Relaxed surfaces of S5Mg6Se25Be24 (P-4m2)

Miller indices refer to the conventional cell with roughly a = 3.7 Å, c = 79.9 Å. A slab's termination, or an adsorbate's site, needn't be the most stable one. Unless it was free, the lattice is the bulk crystal's, which may come from another functional.

A (001) slab (48 Be, 12 Mg, 10 S and 50 Se atoms), relaxed in r2SCAN+rVV10:
120
Lattice="5.2225 0 0 0 5.2225 0 0 0 94.1829" pbc="T T F"
S 0 0 7.059
Mg 1.112 1.112 8.697
Mg 4.111 4.111 8.697
S 2.611 0 10.233
S 0 2.611 10.233
Mg 3.911 1.312 11.781
Mg 1.312 3.911 11.781
S 0 0 13.318
S 2.611 2.611 13.33
Mg 1.303 1.303 14.868
Mg 3.92 3.92 14.868
Se 2.611 0 16.567
Se 0 2.611 16.567
Be 3.916 1.306 17.83
Be 1.306 3.916 17.83
Se 0 0 19.106
Se 2.611 2.611 19.107
Be 1.306 1.306 20.38
Be 3.917 3.917 20.38
Se 2.611 0 21.651
Se 0 2.611 21.651
Be 3.917 1.306 22.923
Be 1.306 3.917 22.923
Se 0 0 24.195
Se 2.611 2.611 24.196
Be 1.306 1.306 25.467
Be 3.917 3.917 25.467
Se 2.611 0 26.739
Se 0 2.611 26.739
Be 3.917 1.306 28.011
Be 1.306 3.917 28.011
Se 0 0 29.283
Se 2.611 2.611 29.283
Be 1.306 1.306 30.555
Be 3.917 3.917 30.555
Se 2.611 0 31.827
Se 0 2.611 31.827
Be 3.917 1.306 33.099
Be 1.306 3.917 33.099
Se 0 0 34.371
Se 2.611 2.611 34.371
Be 1.306 1.306 35.643
Be 3.917 3.917 35.643
Se 2.611 0 36.915
Se 0 2.611 36.915
Be 3.917 1.306 38.187
Be 1.306 3.917 38.187
Se 0 0 39.459
Se 2.611 2.611 39.459
Be 1.306 1.306 40.731
Be 3.917 3.917 40.731
Se 2.611 0 42.003
Se 0 2.611 42.003
Be 3.917 1.306 43.275
Be 1.306 3.917 43.275
Se 0 0 44.547
Se 2.611 2.611 44.547
Be 1.306 1.306 45.819
Be 3.917 3.917 45.819
Se 2.611 0 47.091
Se 0 2.611 47.091
Be 3.917 1.306 48.363
Be 1.306 3.917 48.363
Se 0 0 49.636
Se 2.611 2.611 49.635
Be 1.306 1.306 50.908
Be 3.917 3.917 50.908
Se 2.611 0 52.18
Se 0 2.611 52.18
Be 3.917 1.306 53.452
Be 1.306 3.917 53.452
Se 0 0 54.724
Se 2.611 2.611 54.724
Be 1.306 1.306 55.996
Be 3.917 3.917 55.996
Se 2.611 0 57.268
Se 0 2.611 57.268
Be 3.917 1.306 58.54
Be 1.306 3.917 58.54
Se 0 0 59.812
Se 2.611 2.611 59.812
Be 1.306 1.306 61.084
Be 3.917 3.917 61.084
Se 2.611 0 62.356
Se 0 2.611 62.356
Be 3.917 1.306 63.628
Be 1.306 3.917 63.628
Se 0 0 64.9
Se 2.611 2.611 64.9
Be 1.306 1.306 66.172
Be 3.917 3.917 66.172
Se 2.611 0 67.443
Se 0 2.611 67.443
Be 3.917 1.306 68.715
Be 1.306 3.917 68.715
Se 0 0 69.987
Se 2.611 2.611 69.987
Be 1.306 1.306 71.259
Be 3.917 3.917 71.259
Se 2.611 0 72.531
Se 0 2.611 72.531
Be 3.917 1.306 73.803
Be 1.306 3.917 73.803
Se 0 0 75.076
Se 2.611 2.611 75.076
Be 1.305 1.305 76.353
Be 3.917 3.917 76.353
Se 2.611 0 77.615
Se 0 2.611 77.615
Mg 3.914 1.308 79.315
Mg 1.308 3.914 79.315
S 0 0 80.853
S 2.611 2.611 80.865
Mg 1.299 1.299 82.402
Mg 3.923 3.923 82.402
S 2.611 0 83.95
S 0 2.611 83.95
Mg 3.723 1.499 85.486
Mg 1.499 3.723 85.486
S 2.611 2.611 87.124
